Relaxed surfaces of Nb5Ir7 (Pmm2)

Miller indices refer to the conventional cell with roughly a = 2.9 Å, b = 13.8 Å, c = 4.9 Å. A slab's termination, or an adsorbate's site, needn't be the most stable one. Unless it was free, the lattice is the bulk crystal's, which may come from another functional.

A (010) slab (7 Ir and 5 Nb atoms), relaxed in r2SCAN with the first 4 atoms held:
12
Lattice="2.8257 0 0 0 4.8291 0 0 0 26.2085" pbc="T T F"
Ir 1.413 3.746 12.001
Nb 0 1.26 12.054
Ir 1.413 2.141 14.242
Ir 0 4.486 14.242
Nb 0 0.874 7.325
Ir 1.413 3.324 7.516
Ir 1.413 0.648 9.615
Nb 0 3.062 9.745
Nb 0 1.219 16.376
Ir 1.413 3.684 16.603
Ir 1.413 1.222 18.623
Nb 0 3.621 18.864

A (010) slab with H added as an adsorbate (1 H, 14 Ir and 10 Nb atoms), relaxed in r2SCAN with the first 16 atoms held:
25
Lattice="2.8257 4.8291 0 -2.8257 4.8291 0 0 0 26.2085" pbc="T T F"
Nb 0 3.621 6.094
Nb 0 8.45 6.094
Ir -1.413 6.051 6.336
Ir 1.413 6.051 6.336
Ir -1.413 3.684 8.355
Ir 1.413 3.684 8.355
Nb 0 1.219 8.582
Nb 0 6.049 8.582
Ir 0 4.486 10.717
Ir -1.413 6.97 10.717
Ir 1.413 6.97 10.717
Ir 0 9.315 10.717
Nb 0 1.26 12.905
Nb 0 6.089 12.905
Ir -1.413 3.746 12.958
Ir 1.413 3.746 12.958
Nb -0.001 3.079 15.22
Nb 0.002 7.907 15.22
Ir -1.413 5.494 15.293
Ir 1.413 5.47 15.299
Ir -1.413 3.509 17.429
Ir 1.413 3.58 17.499
Nb -0.006 1.064 17.561
Nb 0.005 5.893 17.56
H -1.413 7.091 18.66

A (010) slab with H added as an adsorbate (1 H, 14 Ir and 10 Nb atoms), relaxed in r2SCAN with the first 16 atoms held:
25
Lattice="2.8257 4.8291 0 -2.8257 4.8291 0 0 0 26.2085" pbc="T T F"
Nb 0 0.874 6.075
Nb 0 5.703 6.075
Ir -1.413 3.324 6.266
Ir 1.413 3.324 6.266
Ir -1.413 5.478 8.365
Ir 1.413 5.478 8.365
Nb 0 3.062 8.495
Nb 0 7.891 8.495
Nb 0 1.26 10.804
Ir -1.413 3.746 10.751
Ir 1.413 3.746 10.751
Nb 0 6.089 10.804
Ir 0 4.486 12.992
Ir -1.413 6.97 12.992
Ir 1.413 6.97 12.992
Ir 0 9.315 12.992
Nb -0.004 1.183 15.149
Nb 0.004 6.012 15.149
Ir 1.413 3.647 15.325
Ir -1.413 3.68 15.316
Ir -1.413 5.599 17.441
Ir 1.413 5.709 17.393
Nb -0.006 3.272 17.555
Nb 0.006 8.101 17.555
H -1.413 6.87 18.625

A (010) slab with H added as an adsorbate (1 H, 14 Ir and 10 Nb atoms), relaxed in r2SCAN with the first 16 atoms held:
25
Lattice="2.8257 4.8291 0 -2.8257 4.8291 0 0 0 26.2085" pbc="T T F"
Nb 0 3.621 6.094
Nb 0 8.45 6.094
Ir -1.413 6.051 6.336
Ir 1.413 6.051 6.336
Ir -1.413 3.684 8.355
Ir 1.413 3.684 8.355
Nb 0 1.219 8.582
Nb 0 6.049 8.582
Ir 0 4.486 10.717
Ir -1.413 6.97 10.717
Ir 1.413 6.97 10.717
Ir 0 9.315 10.717
Nb 0 1.26 12.905
Nb 0 6.089 12.905
Ir -1.413 3.746 12.958
Ir 1.413 3.746 12.958
Ir -1.412 5.482 15.229
Nb 0.012 3.09 15.262
Ir 1.414 5.501 15.269
Nb -0.008 7.92 15.263
Nb 0.02 1.153 17.52
Ir -1.412 3.586 17.469
Nb -0.019 5.981 17.522
Ir 1.413 3.487 17.553
H 1.414 4.958 18.642

A (010) slab with S added as an adsorbate (14 Ir, 10 Nb and 1 S atoms), relaxed in r2SCAN with the first 16 atoms held:
25
Lattice="2.8257 4.8291 0 -2.8257 4.8291 0 0 0 26.2085" pbc="T T F"
Nb 0 3.621 6.094
Nb 0 8.45 6.094
Ir -1.413 6.051 6.336
Ir 1.413 6.051 6.336
Ir -1.413 3.684 8.355
Ir 1.413 3.684 8.355
Nb 0 1.219 8.582
Nb 0 6.049 8.582
Ir 0 4.486 10.717
Ir -1.413 6.97 10.717
Ir 1.413 6.97 10.717
Ir 0 9.315 10.717
Nb 0 1.26 12.905
Nb 0 6.089 12.905
Ir -1.413 3.746 12.958
Ir 1.413 3.746 12.958
Nb 0.003 3.057 15.203
Nb -0.002 7.886 15.203
Ir -1.413 5.48 15.309
Ir 1.413 5.493 15.346
Ir 1.413 3.301 17.388
Ir -1.413 3.5 17.473
Nb -0.001 0.871 17.655
Nb 0.001 5.699 17.655
S 1.413 6.848 19.309

A (010) slab with S added as an adsorbate (14 Ir, 10 Nb and 1 S atoms), relaxed in r2SCAN with the first 16 atoms held:
25
Lattice="2.8257 4.8291 0 -2.8257 4.8291 0 0 0 26.2085" pbc="T T F"
Nb 0 0.874 6.075
Nb 0 5.703 6.075
Ir -1.413 3.324 6.266
Ir 1.413 3.324 6.266
Ir -1.413 5.478 8.365
Ir 1.413 5.478 8.365
Nb 0 3.062 8.495
Nb 0 7.891 8.495
Nb 0 1.26 10.804
Ir -1.413 3.746 10.751
Ir 1.413 3.746 10.751
Nb 0 6.089 10.804
Ir 0 4.486 12.992
Ir -1.413 6.97 12.992
Ir 1.413 6.97 12.992
Ir 0 9.315 12.992
Nb -0.001 1.263 15.126
Nb 0.001 6.092 15.126
Ir 1.413 3.688 15.296
Ir -1.413 3.742 15.355
Ir 1.413 6.301 17.316
Ir -1.413 6.546 17.406
Nb -0.009 3.902 17.629
Nb 0.009 8.731 17.629
S -1.413 5.092 19.258

A (010) slab (14 Ir and 10 Nb atoms), relaxed in HSE06+D4 with the first 16 atoms held:
24
Lattice="2.8257 4.8291 0 -2.8257 4.8291 0 0 0 26.2085" pbc="T T F"
Nb 0 3.621 6.094
Nb 0 8.45 6.094
Ir -1.413 6.051 6.336
Ir 1.413 6.051 6.336
Ir -1.413 3.684 8.355
Ir 1.413 3.684 8.355
Nb 0 1.219 8.582
Nb 0 6.049 8.582
Ir 0 4.486 10.717
Ir -1.413 6.97 10.717
Ir 1.413 6.97 10.717
Ir 0 9.315 10.717
Nb 0 1.26 12.905
Nb 0 6.089 12.905
Ir -1.413 3.746 12.958
Ir 1.413 3.746 12.958
Nb 0 3.068 15.173
Nb 0 7.897 15.173
Ir -1.413 5.487 15.284
Ir 1.413 5.487 15.284
Ir -1.413 3.332 17.355
Ir 1.413 3.332 17.355
Nb 0 0.868 17.555
Nb 0 5.697 17.555

A (010) slab with H added as an adsorbate (1 H, 14 Ir and 10 Nb atoms), relaxed in HSE06+D4 with the first 16 atoms held:
25
Lattice="2.8257 4.8291 0 -2.8257 4.8291 0 0 0 26.2085" pbc="T T F"
Nb 0 3.621 6.094
Nb 0 8.45 6.094
Ir -1.413 6.051 6.336
Ir 1.413 6.051 6.336
Ir -1.413 3.684 8.355
Ir 1.413 3.684 8.355
Nb 0 1.219 8.582
Nb 0 6.049 8.582
Ir 0 4.486 10.717
Ir -1.413 6.97 10.717
Ir 1.413 6.97 10.717
Ir 0 9.315 10.717
Nb 0 1.26 12.905
Nb 0 6.089 12.905
Ir -1.413 3.746 12.958
Ir 1.413 3.746 12.958
Nb -0.007 3.073 15.156
Nb 0.007 7.901 15.156
Ir -1.413 5.492 15.283
Ir 1.413 5.466 15.289
Ir -1.413 3.389 17.346
Ir 1.413 3.47 17.392
Nb -0.011 0.924 17.536
Nb 0.011 5.753 17.536
H -1.413 6.962 18.55

A (010) slab with S added as an adsorbate (14 Ir, 10 Nb and 1 S atoms), relaxed in HSE06+D4 with the first 16 atoms held:
25
Lattice="2.8257 4.8291 0 -2.8257 4.8291 0 0 0 26.2085" pbc="T T F"
Nb 0 3.621 6.094
Nb 0 8.45 6.094
Ir -1.413 6.051 6.336
Ir 1.413 6.051 6.336
Ir -1.413 3.684 8.355
Ir 1.413 3.684 8.355
Nb 0 1.219 8.582
Nb 0 6.049 8.582
Ir 0 4.486 10.717
Ir -1.413 6.97 10.717
Ir 1.413 6.97 10.717
Ir 0 9.315 10.717
Nb 0 1.26 12.905
Nb 0 6.089 12.905
Ir -1.413 3.746 12.958
Ir 1.413 3.746 12.958
Nb 0.006 3.066 15.17
Nb -0.006 7.894 15.17
Ir -1.413 5.49 15.255
Ir 1.413 5.507 15.289
Ir 1.413 3.327 17.322
Ir -1.413 3.503 17.387
Nb -0.003 0.873 17.581
Nb 0.003 5.702 17.581
S 1.413 6.857 19.198

A (010) slab (7 Ir and 5 Nb atoms), relaxed in r2SCAN with the first 6 atoms held:
12
Lattice="2.8257 0 0 0 4.8291 0 0 0 26.2085" pbc="T T F"
Nb 0 0.874 6.075
Ir 1.413 3.324 6.266
Ir 1.413 0.648 8.365
Nb 0 3.062 8.495
Nb 0 1.26 10.804
Ir 1.413 3.746 10.751
Ir 1.413 2.227 13.003
Ir 0 4.539 12.999
Nb 0 1.284 15.125
Ir 1.413 3.749 15.371
Ir 1.413 1.299 17.374
Nb 0 3.7 17.627

A (010) slab with H added as an adsorbate (1 H, 28 Ir and 20 Nb atoms), relaxed in r2SCAN with the first 24 atoms held:
49
Lattice="5.6515 4.8291 0 -5.6515 4.8291 0 0 0 26.2085" pbc="T T F"
Nb -2.826 3.621 6.094
Nb 0 3.621 6.094
Nb 2.826 3.621 6.094
Nb 0 8.45 6.094
Ir -1.413 1.222 6.336
Ir 1.413 1.222 6.336
Ir -1.413 6.051 6.336
Ir 1.413 6.051 6.336
Ir -4.239 3.684 8.355
Ir -1.413 3.684 8.355
Ir 1.413 3.684 8.355
Ir 4.239 3.684 8.355
Nb 0 1.219 8.582
Nb -2.826 6.049 8.582
Nb 0 6.049 8.582
Nb 2.826 6.049 8.582
Ir -1.413 2.141 10.717
Ir 1.413 2.141 10.717
Ir -2.826 4.486 10.717
Ir 0 4.486 10.717
Ir 2.826 4.486 10.717
Ir -1.413 6.97 10.717
Ir 1.413 6.97 10.717
Ir 0 9.315 10.717
Nb -0.004 1.181 12.9
Nb -2.827 6.002 12.904
Nb 0.001 6.002 12.904
Nb 2.829 6.01 12.9
Ir -4.235 3.663 12.983
Ir -1.413 3.657 13.001
Ir 1.41 3.663 12.983
Ir 4.239 3.663 12.981
Nb -2.788 2.946 15.234
Nb -0.037 2.946 15.234
Nb 2.783 2.999 15.184
Nb 0.043 7.828 15.184
Ir -4.233 5.397 15.343
Ir 1.407 5.397 15.343
Ir -1.413 5.418 15.364
Ir 4.239 5.351 15.4
Ir 1.412 3.203 17.444
Ir -1.413 7.887 17.376
Ir 1.414 8.032 17.444
Ir -1.413 3.345 17.461
Nb -2.946 5.588 17.586
Nb 0.121 5.588 17.586
Nb -0.149 0.751 17.756
Nb 2.975 5.58 17.756
H 4.239 5.585 19.232

A (010) slab with H added as an adsorbate (1 H, 28 Ir and 20 Nb atoms), relaxed in r2SCAN with the first 24 atoms held:
49
Lattice="5.6515 4.8291 0 -5.6515 4.8291 0 0 0 26.2085" pbc="T T F"
Nb 0 0.874 6.075
Nb -2.826 5.703 6.075
Nb 0 5.703 6.075
Nb 2.826 5.703 6.075
Ir -1.413 3.324 6.266
Ir 1.413 3.324 6.266
Ir -1.413 8.153 6.266
Ir 1.413 8.153 6.266
Ir -4.239 5.477 8.365
Ir -1.413 5.477 8.365
Ir 1.413 5.477 8.365
Ir 4.239 5.477 8.365
Nb -2.826 3.062 8.495
Nb 0 3.062 8.495
Nb 2.826 3.062 8.495
Nb 0 7.891 8.495
Nb 0 1.26 10.804
Ir -4.239 3.746 10.751
Ir -1.413 3.746 10.751
Ir 1.413 3.746 10.751
Ir 4.239 3.746 10.751
Nb -2.826 6.089 10.804
Nb 0 6.089 10.804
Nb 2.826 6.089 10.804
Ir -1.412 2.227 12.999
Ir 1.413 2.235 13.007
Ir -2.823 4.538 13.006
Ir 0.008 4.543 12.996
Ir 2.818 4.543 12.996
Ir -1.413 7.057 12.999
Ir 1.413 7.057 13.005
Ir -0.002 9.367 13.006
Nb 0.012 1.29 15.121
Nb -2.837 6.119 15.121
Nb -0.012 6.104 15.113
Nb 2.838 6.104 15.113
Ir -4.239 3.729 15.391
Ir -1.416 3.747 15.363
Ir 4.242 3.747 15.363
Ir 1.413 3.755 15.436
Ir 1.413 6.226 17.342
Ir -1.41 1.285 17.376
Ir -4.239 5.992 17.369
Ir -1.416 6.114 17.376
Nb -2.705 3.677 17.563
Nb -0.121 8.506 17.563
Nb 0.144 3.687 17.751
Nb 2.681 3.687 17.751
H 1.413 3.702 19.228

A (010) slab with H added as an adsorbate (1 H, 28 Ir and 20 Nb atoms), relaxed in r2SCAN with the first 24 atoms held:
49
Lattice="5.6515 4.8291 0 -5.6515 4.8291 0 0 0 26.2085" pbc="T T F"
Nb 0 0.874 6.075
Nb -2.826 5.703 6.075
Nb 0 5.703 6.075
Nb 2.826 5.703 6.075
Ir -1.413 3.324 6.266
Ir 1.413 3.324 6.266
Ir -1.413 8.153 6.266
Ir 1.413 8.153 6.266
Ir -4.239 5.477 8.365
Ir -1.413 5.477 8.365
Ir 1.413 5.477 8.365
Ir 4.239 5.477 8.365
Nb -2.826 3.062 8.495
Nb 0 3.062 8.495
Nb 2.826 3.062 8.495
Nb 0 7.891 8.495
Nb 0 1.26 10.804
Ir -4.239 3.746 10.751
Ir -1.413 3.746 10.751
Ir 1.413 3.746 10.751
Ir 4.239 3.746 10.751
Nb -2.826 6.089 10.804
Nb 0 6.089 10.804
Nb 2.826 6.089 10.804
Ir -1.408 2.226 13.003
Ir 1.412 2.227 13.005
Ir -2.83 4.544 13.005
Ir -0.002 4.549 12.986
Ir 2.829 4.549 12.987
Ir -1.417 7.056 13.003
Ir 1.413 7.066 13.02
Ir 0.004 9.373 13.006
Nb -2.868 6.093 15.15
Nb -0.042 6.1 15.109
Nb 2.872 6.099 15.111
Nb 0.038 1.263 15.154
Ir -1.417 3.732 15.347
Ir 1.413 3.785 15.303
Ir -4.239 3.696 15.441
Ir 4.243 3.726 15.354
Ir 1.413 6.008 17.343
Ir -1.409 5.919 17.388
Ir 4.234 5.909 17.395
Ir -4.238 5.743 17.482
Nb -2.711 3.47 17.6
Nb 0.091 3.5 17.597
Nb 2.725 3.499 17.594
Nb -0.105 8.299 17.604
H 1.407 2.198 18.681

A (010) slab with S added as an adsorbate (28 Ir, 20 Nb and 1 S atoms), relaxed in r2SCAN with the first 24 atoms held:
49
Lattice="5.6515 4.8291 0 -5.6515 4.8291 0 0 0 26.2085" pbc="T T F"
Nb -2.826 3.621 6.094
Nb 0 3.621 6.094
Nb 2.826 3.621 6.094
Nb 0 8.45 6.094
Ir -1.413 1.222 6.336
Ir 1.413 1.222 6.336
Ir -1.413 6.051 6.336
Ir 1.413 6.051 6.336
Ir -4.239 3.684 8.355
Ir -1.413 3.684 8.355
Ir 1.413 3.684 8.355
Ir 4.239 3.684 8.355
Nb 0 1.219 8.582
Nb -2.826 6.049 8.582
Nb 0 6.049 8.582
Nb 2.826 6.049 8.582
Ir -1.413 2.141 10.717
Ir 1.413 2.141 10.717
Ir -2.826 4.486 10.717
Ir 0 4.486 10.717
Ir 2.826 4.486 10.717
Ir -1.413 6.97 10.717
Ir 1.413 6.97 10.717
Ir 0 9.315 10.717
Nb -0.006 1.179 12.896
Nb -2.822 6.008 12.896
Nb 0.005 6.004 12.905
Nb 2.819 6.004 12.906
Ir 1.411 3.65 13
Ir -4.239 3.671 12.981
Ir -1.411 3.663 12.986
Ir 4.234 3.66 12.986
Nb -2.781 3.002 15.191
Nb 0.026 2.95 15.235
Nb 2.778 2.953 15.229
Nb -0.029 7.833 15.184
Ir -1.405 5.411 15.344
Ir 4.229 5.399 15.335
Ir -4.239 5.389 15.382
Ir 1.412 5.395 15.356
Ir -1.441 3.241 17.428
Ir -1.393 8.05 17.412
Ir 1.41 7.992 17.397
Ir 1.408 3.435 17.519
Nb -0.048 5.642 17.609
Nb 2.89 5.638 17.605
Nb 0.021 0.717 17.709
Nb -2.867 5.548 17.712
S 1.404 1.939 19.333

A (010) slab with S added as an adsorbate (28 Ir, 20 Nb and 1 S atoms), relaxed in r2SCAN with the first 24 atoms held:
49
Lattice="5.6515 4.8291 0 -5.6515 4.8291 0 0 0 26.2085" pbc="T T F"
Nb 0 0.874 6.075
Nb -2.826 5.703 6.075
Nb 0 5.703 6.075
Nb 2.826 5.703 6.075
Ir -1.413 3.324 6.266
Ir 1.413 3.324 6.266
Ir -1.413 8.153 6.266
Ir 1.413 8.153 6.266
Ir -4.239 5.477 8.365
Ir -1.413 5.477 8.365
Ir 1.413 5.477 8.365
Ir 4.239 5.477 8.365
Nb -2.826 3.062 8.495
Nb 0 3.062 8.495
Nb 2.826 3.062 8.495
Nb 0 7.891 8.495
Nb 0 1.26 10.804
Ir -4.239 3.746 10.751
Ir -1.413 3.746 10.751
Ir 1.413 3.746 10.751
Ir 4.239 3.746 10.751
Nb -2.826 6.089 10.804
Nb 0 6.089 10.804
Nb 2.826 6.089 10.804
Ir -1.409 2.228 12.995
Ir 1.413 2.235 13.005
Ir -2.821 4.544 13.011
Ir 0.007 4.541 12.994
Ir 2.819 4.541 12.994
Ir -1.417 7.058 12.995
Ir 1.413 7.068 13.012
Ir -0.005 9.373 13.011
Nb 0.024 1.294 15.133
Nb -2.85 6.123 15.133
Nb -0.025 6.098 15.099
Nb 2.851 6.098 15.099
Ir -4.239 3.741 15.393
Ir -1.423 3.729 15.371
Ir 1.413 3.737 15.42
Ir 4.248 3.728 15.371
Ir 1.413 6.155 17.34
Ir -1.424 1.237 17.354
Ir -1.402 6.067 17.354
Ir -4.239 5.789 17.458
Nb -2.726 3.595 17.584
Nb -0.1 8.424 17.584
Nb 0.069 3.719 17.713
Nb 2.757 3.72 17.713
S 1.413 2.436 19.301

A (010) slab (28 Ir and 20 Nb atoms), relaxed in r2SCAN with the first 24 atoms held:
48
Lattice="5.6515 4.8291 0 -5.6515 4.8291 0 0 0 26.2085" pbc="T T F"
Nb -2.826 3.621 6.094
Nb 0 3.621 6.094
Nb 2.826 3.621 6.094
Nb 0 8.45 6.094
Ir -1.413 1.222 6.336
Ir 1.413 1.222 6.336
Ir -1.413 6.051 6.336
Ir 1.413 6.051 6.336
Ir -4.239 3.684 8.355
Ir -1.413 3.684 8.355
Ir 1.413 3.684 8.355
Ir 4.239 3.684 8.355
Nb 0 1.219 8.582
Nb -2.826 6.049 8.582
Nb 0 6.049 8.582
Nb 2.826 6.049 8.582
Ir -1.413 2.141 10.717
Ir 1.413 2.141 10.717
Ir -2.826 4.486 10.717
Ir 0 4.486 10.717
Ir 2.826 4.486 10.717
Ir -1.413 6.97 10.717
Ir 1.413 6.97 10.717
Ir 0 9.315 10.717
Nb 0 1.184 12.896
Nb -2.827 6.012 12.901
Nb 0.001 6.011 12.897
Nb 2.828 6.012 12.902
Ir -4.234 3.658 12.985
Ir -1.408 3.672 12.993
Ir 1.409 3.672 12.994
Ir 4.234 3.658 12.986
Nb -2.734 2.983 15.218
Nb 2.734 2.982 15.22
Nb -0.002 7.822 15.185
Nb 0.002 2.956 15.254
Ir -4.239 5.367 15.31
Ir 4.24 5.369 15.312
Ir -1.411 5.431 15.378
Ir 1.412 5.431 15.381
Ir -1.414 8.03 17.406
Ir 1.416 8.028 17.403
Ir -1.416 3.328 17.494
Ir 1.418 3.328 17.496
Nb 0.004 0.81 17.636
Nb -2.962 5.65 17.613
Nb -0.001 5.644 17.643
Nb 2.963 5.649 17.613
